Relaxed point defects in LaNb3O9 (C2/m)

Each is one defect in a periodic cell, named by the atoms that it adds and removes. Nearby atoms may have rearranged, and its site needn't be the most stable one. Unless it was free, the lattice is the bulk crystal's, which may come from another functional.

W in place of one Nb atom (La6Nb17O54W, charge +1), loosely relaxed in r2SCAN:
78
Lattice="-5.5976 0 7.9799 -8.3478 8.3054 0.0392 -8.3478 -8.3054 0.0392" pbc="T T T"
O -2.958 -2.555 0.027
O -11.312 -5.347 0.076
O -13.68 -2.913 0.082
O -8.469 -2.765 0.064
O -13.691 2.513 0.073
O -8.473 2.703 0.064
O -11.293 0.183 0.182
O -4.155 1.353 1.718
O -12.532 4.138 1.728
O -6.845 -4.101 1.773
O -12.451 -1.38 1.847
O -15.162 -1.289 1.814
O -6.841 1.5 1.768
O -9.816 -6.986 1.868
O -9.82 -1.371 1.937
O -6.964 -1.379 1.868
O -15.265 1.396 1.942
O -9.887 4.031 1.88
O -6.971 4.218 1.875
O -12.611 -4.222 2.042
O -9.869 -4.038 1.951
Nb -8.242 -2.851 1.992
O -4.236 -1.421 1.976
Nb -16.603 0.016 1.995
O -9.793 1.355 2.029
Nb -8.267 2.865 1.991
O -9.784 6.963 1.95
Nb -11.028 -5.55 2.134
W -10.967 0.002 2.084
Nb -5.601 0.015 2.097
O -12.501 1.339 2.109
Nb -11.034 5.576 2.114
Nb -13.845 -2.732 2.175
Nb -13.827 2.734 2.184
O -8.358 -2.874 3.964
O -16.696 -0.116 3.989
O -11.202 -0.035 3.957
O -5.603 0.1 4.01
O -8.345 2.668 3.959
O -11.217 5.512 4.044
O -11.169 -5.545 4.062
O -13.951 -2.684 4.079
O -13.937 2.897 4.084
Nb -8.363 -2.773 5.826
Nb -16.736 -0.011 5.821
Nb -8.351 2.757 5.821
Nb -11.249 0.002 5.888
Nb -5.633 -0.007 5.919
Nb -11.264 5.515 5.936
Nb -11.273 -5.525 5.963
Nb -13.995 -2.742 5.996
O -9.766 -1.389 6.016
Nb -13.996 2.748 5.999
O -15.367 -4.14 6.126
O -7.015 -1.378 6.082
O -18.089 1.366 6.116
O -15.37 1.375 6.134
O -9.759 4.15 6.057
O -12.52 -6.963 6.189
O -12.521 -1.41 6.178
O -7.081 1.306 6.223
O -12.459 1.474 6.21
O -12.467 7.01 6.231
O -9.768 -4.156 6.317
O -12.479 -4.063 6.29
O -15.442 -1.452 6.271
O -18.111 -1.373 6.34
O -9.764 1.38 6.258
O -15.438 4.072 6.26
O -12.529 4.117 6.265
La -16.72 -2.846 7.989
La -11.084 -2.691 7.99
O -10.964 -0.177 7.968
La -19.457 0.027 8.01
La -8.385 -0.03 7.97
O -5.645 -0.019 7.978
La -16.734 2.747 7.994
La -11.075 2.815 7.994

W in place of one Nb atom (La6Nb17O54W, charge -1), loosely relaxed in r2SCAN:
78
Lattice="-5.5976 0 7.9799 -8.3478 8.3054 0.0392 -8.3478 -8.3054 0.0392" pbc="T T T"
La -5.541 -2.727 0.049
O -2.976 -2.538 0.027
La -5.544 2.838 0.042
O -11.291 -5.361 0.06
La -11.161 -2.821 0.055
O -16.718 0.01 0.139
La -13.876 0.039 0.066
La -11.158 2.711 0.061
O -6.869 -4.097 1.732
O -12.524 -1.386 1.73
O -4.169 1.375 1.694
O -9.822 -1.475 1.829
O -6.865 1.469 1.76
O -12.519 4.146 1.756
O -9.82 4.083 1.814
O -9.778 -7.009 1.909
O -9.758 -4.155 1.901
O -6.938 -1.415 1.884
O -15.244 -1.289 1.874
O -9.755 1.405 1.869
O -6.93 4.155 1.878
O -9.706 6.944 1.926
O -12.531 -4.143 1.988
O -4.177 -1.372 2.01
W -16.675 0.001 1.981
O -15.317 1.35 1.985
O -12.535 1.384 2.01
Nb -8.325 2.809 2.047
Nb -11.073 -5.557 2.13
Nb -8.325 -2.82 2.055
Nb -11.034 0.001 2.058
Nb -5.621 -0.001 2.056
Nb -11.06 5.565 2.125
Nb -13.931 -2.738 2.204
Nb -13.935 2.753 2.203
O -16.701 -0.08 3.917
O -11.202 -5.531 4.043
O -8.329 -2.852 3.998
O -11.175 0.006 3.999
O -5.627 0.095 4.013
O -8.359 2.653 3.987
O -11.127 5.538 4.04
O -13.93 -2.68 4.08
O -13.969 2.865 4.078
Nb -16.77 -0.004 5.808
Nb -8.338 -2.792 5.895
Nb -11.207 -0.009 5.882
Nb -5.642 0.011 5.886
Nb -8.355 2.78 5.882
Nb -11.281 -5.519 5.959
O -9.751 -1.372 6.022
O -18.136 1.377 6.03
Nb -13.984 2.704 6.046
Nb -11.284 5.527 5.951
O -15.381 -4.134 6.113
Nb -13.994 -2.71 6.053
O -7.006 -1.374 6.147
O -15.394 1.368 6.106
O -12.557 4.136 6.143
O -9.784 4.141 6.066
O -12.569 -6.936 6.2
O -12.478 -4.051 6.237
O -15.481 -1.446 6.226
O -12.528 -1.385 6.168
O -12.448 1.468 6.216
O -12.499 7.025 6.24
O -9.788 -4.141 6.324
O -18.142 -1.366 6.31
O -7.09 1.3 6.255
O -9.775 1.377 6.317
O -15.456 4.06 6.274
O -14.002 -2.761 8.003
O -10.968 -0.222 8.002
La -8.409 -0.037 7.991
O -16.935 0.204 8.01
O -19.324 2.538 8.028
O -13.963 2.753 8
O -10.999 5.377 7.983

W in place of one Nb atom (La6Nb17O54W, atomic moments summing to 0.9 μB), loosely relaxed in r2SCAN:
78
Lattice="-5.5976 0 7.9799 -8.3478 8.3054 0.0392 -8.3478 -8.3054 0.0392" pbc="T T T"
La -5.517 -2.721 0.041
O -5.375 -0.2 0.032
La -2.811 -0.047 0.014
O -8.389 2.735 0.041
La -5.523 2.825 0.049
O -5.38 5.348 0.031
O -11.303 -5.351 0.063
La -11.153 -2.816 0.055
O -2.958 -2.566 0.05
La -11.141 2.72 0.074
O -16.712 -0.011 0.157
O -6.844 -4.109 1.734
O -12.525 -1.383 1.735
O -4.158 1.377 1.714
O -6.85 1.467 1.779
O -12.508 4.138 1.777
O -9.777 -7.008 1.914
O -9.76 -4.172 1.906
O -9.828 -1.49 1.863
O -6.915 -1.429 1.911
O -15.238 -1.272 1.896
O -9.759 1.407 1.904
O -9.804 4.07 1.855
O -6.935 4.143 1.883
O -12.526 -4.152 2.031
Nb -8.318 -2.862 1.997
O -4.157 -1.363 1.993
W -16.668 0.058 1.994
O -15.314 1.367 1.992
O -12.539 1.375 2.003
O -9.695 6.957 1.959
Nb -11.021 -0.019 2.072
Nb -5.617 -0.031 2.075
Nb -8.307 2.773 2.101
Nb -11.008 5.57 2.103
Nb -11.106 -5.548 2.186
Nb -13.96 -2.73 2.163
Nb -13.889 2.769 2.246
O -16.693 -0.075 3.926
O -8.321 -2.854 3.98
O -11.18 0.007 4.011
O -5.608 0.081 4.029
O -8.326 2.65 4.019
O -11.191 5.544 4.033
O -11.163 -5.551 4.078
O -13.92 -2.691 4.071
O -13.946 2.872 4.101
Nb -8.356 -2.806 5.846
Nb -16.768 0.034 5.816
Nb -11.192 0.016 5.893
Nb -5.627 -0.044 5.899
Nb -8.292 2.778 5.933
Nb -11.234 5.516 5.924
Nb -11.324 -5.51 6.007
Nb -13.992 -2.654 6.002
O -18.155 1.341 6.044
O -9.765 4.139 6.047
O -15.34 -4.137 6.141
O -9.754 -1.389 6.057
O -15.389 1.375 6.092
Nb -13.968 2.738 6.091
O -12.577 -6.946 6.218
O -15.479 -1.457 6.224
O -12.512 -1.39 6.177
O -7.015 -1.385 6.151
O -12.443 1.471 6.226
O -12.535 4.132 6.181
O -9.78 -4.149 6.316
O -12.488 -4.043 6.253
O -18.126 -1.389 6.327
O -7.07 1.281 6.278
O -9.752 1.364 6.311
O -15.458 4.062 6.276
O -12.479 7.012 6.261
O -13.993 -2.739 8.015
La -19.455 0.043 8.044
O -16.906 0.199 8.022
O -19.311 2.548 8.026

W in place of one Nb atom (La6Nb17O54W, charge +1), loosely relaxed in HSE06:
78
Lattice="-5.5976 0 7.9799 -8.3478 8.3054 0.0392 -8.3478 -8.3054 0.0392" pbc="T T T"
O -2.946 -2.558 0.038
O -11.302 -5.346 0.085
O -13.696 -2.92 0.072
O -8.459 -2.765 0.066
O -13.709 2.516 0.065
O -8.467 2.713 0.067
O -11.292 0.19 0.194
O -4.155 1.35 1.712
O -12.537 4.129 1.73
O -6.854 -4.1 1.791
O -12.465 -1.388 1.829
O -15.168 -1.289 1.827
O -6.835 1.503 1.793
O -9.814 -6.975 1.877
O -9.825 -1.37 1.945
O -6.952 -1.388 1.894
O -9.878 4.046 1.882
O -6.974 4.212 1.895
O -12.614 -4.214 2.024
O -9.859 -4.045 1.951
Nb -8.23 -2.846 1.986
O -4.233 -1.415 1.956
Nb -16.595 0.018 1.983
O -15.272 1.394 1.958
O -9.801 1.367 2.04
Nb -8.255 2.872 1.987
O -9.792 6.968 1.954
Nb -11.015 -5.544 2.135
W -10.959 0.008 2.095
Nb -5.592 0.017 2.11
O -12.521 1.344 2.09
Nb -11.023 5.581 2.117
Nb -13.839 -2.731 2.182
Nb -13.828 2.732 2.193
O -8.367 -2.867 3.971
O -16.721 -0.101 3.991
O -11.215 -0.03 3.973
O -5.586 0.084 4.011
O -8.36 2.687 3.965
O -11.2 5.52 4.048
O -11.161 -5.545 4.063
O -13.933 -2.692 4.079
O -13.923 2.878 4.085
Nb -8.368 -2.773 5.819
Nb -16.74 -0.011 5.808
Nb -8.358 2.756 5.813
Nb -11.265 -0.004 5.901
Nb -5.645 -0.011 5.919
Nb -11.277 5.512 5.936
Nb -11.286 -5.53 5.958
Nb -14.006 -2.749 5.999
O -9.76 -1.388 6.043
Nb -14.007 2.744 6.003
O -15.367 -4.141 6.11
O -7.014 -1.377 6.062
O -18.078 1.362 6.134
O -15.368 1.379 6.112
O -9.749 4.151 6.075
O -12.513 -6.972 6.172
O -15.438 -1.456 6.25
O -12.514 -1.423 6.17
O -7.081 1.304 6.202
O -12.467 1.463 6.203
O -15.438 4.071 6.244
O -12.517 4.106 6.237
O -12.469 7.005 6.221
O -9.764 -4.153 6.321
O -12.477 -4.072 6.27
O -18.103 -1.369 6.345
O -9.765 1.382 6.269
La -16.734 -2.848 7.988
La -11.066 -2.691 7.989
O -10.982 -0.178 7.97
La -19.444 0.03 8.003
La -8.403 -0.03 7.971
O -5.646 -0.013 7.979
La -16.749 2.755 7.994
La -11.06 2.812 7.99

W in place of one Nb atom (La6Nb17O54W, atomic moments summing to 0.9 μB), loosely relaxed in HSE06:
78
Lattice="-5.5976 0 7.9799 -8.3478 8.3054 0.0392 -8.3478 -8.3054 0.0392" pbc="T T T"
La -5.485 -2.689 0.034
O -2.947 -2.544 0.022
La -2.809 -0.032 0.013
La -5.483 2.809 0.03
O -11.304 -5.345 0.061
O -13.708 -2.93 0.073
O -8.42 -2.736 0.056
O -8.434 2.713 0.051
O -11.27 0.185 0.158
O -4.152 1.372 1.699
O -12.511 4.148 1.716
O -6.841 -4.08 1.797
O -12.47 -1.367 1.804
O -15.174 -1.294 1.831
O -6.831 1.473 1.778
O -9.808 -6.973 1.86
O -9.79 -4.104 1.919
O -9.821 -1.378 1.931
O -6.907 -1.391 1.907
O -4.18 -1.371 1.94
O -9.829 4.072 1.858
O -6.932 4.154 1.911
O -9.759 6.948 1.933
O -12.538 -4.165 1.999
Nb -8.276 -2.794 1.985
Nb -16.641 0.035 2.005
O -9.772 1.349 2.005
O -15.249 1.382 1.966
O -12.48 1.384 2.044
Nb -8.291 2.786 2.005
Nb -11.046 -5.521 2.142
W -11.024 0.005 2.09
Nb -5.58 0.01 2.134
Nb -11.023 5.56 2.105
Nb -13.922 -2.751 2.165
Nb -13.883 2.769 2.191
O -8.366 -2.86 3.977
O -16.719 -0.096 4.007
O -11.204 -0.019 3.961
O -5.569 0.096 4.028
O -8.353 2.687 3.981
O -11.197 5.528 4.04
O -11.15 -5.54 4.065
O -13.924 -2.7 4.075
O -13.91 2.871 4.084
Nb -8.361 -2.776 5.827
Nb -16.741 -0.005 5.835
Nb -8.347 2.765 5.843
Nb -11.244 -0.004 5.911
Nb -5.636 -0.011 5.945
Nb -11.264 5.516 5.93
Nb -11.281 -5.522 5.967
Nb -14.002 -2.735 5.991
O -9.761 -1.385 6.022
Nb -13.997 2.744 6.014
O -15.356 -4.14 6.124
O -12.514 -1.413 6.15
O -7.009 -1.377 6.061
O -18.085 1.367 6.134
O -15.367 1.38 6.108
O -9.749 4.163 6.064
O -12.513 -6.96 6.17
O -15.442 -1.46 6.245
O -7.08 1.303 6.207
O -12.459 1.467 6.192
O -15.438 4.07 6.243
O -12.516 4.115 6.222
O -12.459 7.009 6.219
O -9.764 -4.152 6.326
O -12.473 -4.064 6.263
O -9.767 1.385 6.265
O -18.109 -1.372 6.357
La -16.75 -2.837 8.028
O -10.977 -0.179 7.959
La -19.455 0.036 8.043
O -5.62 -0.006 7.976
O -19.314 2.534 8.044
La -16.755 2.739 8.023

W in place of one Nb atom (La6Nb17O54W, charge -1), loosely relaxed in HSE06:
78
Lattice="-5.5976 0 7.9799 -8.3478 8.3054 0.0392 -8.3478 -8.3054 0.0392" pbc="T T T"
La -2.826 -0.04 0.041
O -13.713 -2.936 0.069
La -11.162 -2.822 0.063
La -5.529 -2.71 0.061
La -13.891 0.039 0.09
O -11.262 0.149 0.126
O -13.747 2.559 0.07
La -11.151 2.716 0.061
La -5.515 2.819 0.056
O -4.157 1.366 1.681
O -12.502 4.161 1.709
O -9.805 -6.983 1.811
O -6.844 -4.062 1.799
O -12.494 -1.377 1.798
O -15.219 -1.316 1.844
O -6.833 1.44 1.751
O -9.808 4.097 1.843
O -9.768 -4.116 1.885
O -9.81 -1.377 1.897
O -6.897 -1.369 1.889
O -4.173 -1.354 1.923
O -6.92 4.118 1.88
O -9.763 6.957 1.876
O -12.525 -4.163 2.002
Nb -8.336 -2.712 1.98
O -15.276 1.376 1.974
O -12.496 1.384 1.997
O -9.776 1.353 1.963
Nb -8.333 2.724 1.974
Nb -11.045 -5.51 2.095
Nb -13.957 -2.775 2.146
Nb -16.668 0.017 2.078
W -11.095 0.011 2.114
Nb -13.944 2.793 2.14
Nb -11.041 5.539 2.077
Nb -5.577 0.014 2.188
O -11.184 -0.014 3.942
O -11.123 -5.548 4.035
O -8.353 -2.86 3.967
O -16.725 -0.088 4.039
O -8.347 2.684 3.972
O -11.183 5.542 4.019
O -13.947 -2.725 4.068
O -5.59 0.099 4.052
O -13.905 2.848 4.066
Nb -8.402 -2.765 5.821
Nb -8.385 2.736 5.826
Nb -11.243 -5.562 5.924
Nb -16.681 -0.016 5.902
Nb -11.236 5.54 5.906
Nb -13.995 -2.83 5.981
O -9.772 -1.387 5.971
Nb -11.298 -0.009 5.956
Nb -5.652 -0.023 6.018
Nb -13.996 2.809 5.977
O -9.737 4.181 6.047
O -12.498 -6.958 6.134
O -15.355 -4.168 6.143
O -12.54 -1.41 6.103
O -7.014 -1.388 6.085
O -15.358 1.382 6.115
O -12.455 -4.074 6.22
O -15.451 -1.489 6.243
O -7.097 1.302 6.221
O -18.083 1.378 6.162
O -9.783 1.402 6.245
O -12.477 1.468 6.186
O -15.441 4.074 6.235
O -12.507 4.122 6.197
O -12.46 6.997 6.199
O -9.761 -4.157 6.322
O -18.127 -1.364 6.361
O -10.976 -0.195 7.923
O -13.963 -2.738 8.009
O -8.567 -2.541 7.982
O -22.256 0.007 8.045
O -14.024 2.72 8.008
O -8.578 2.963 7.991
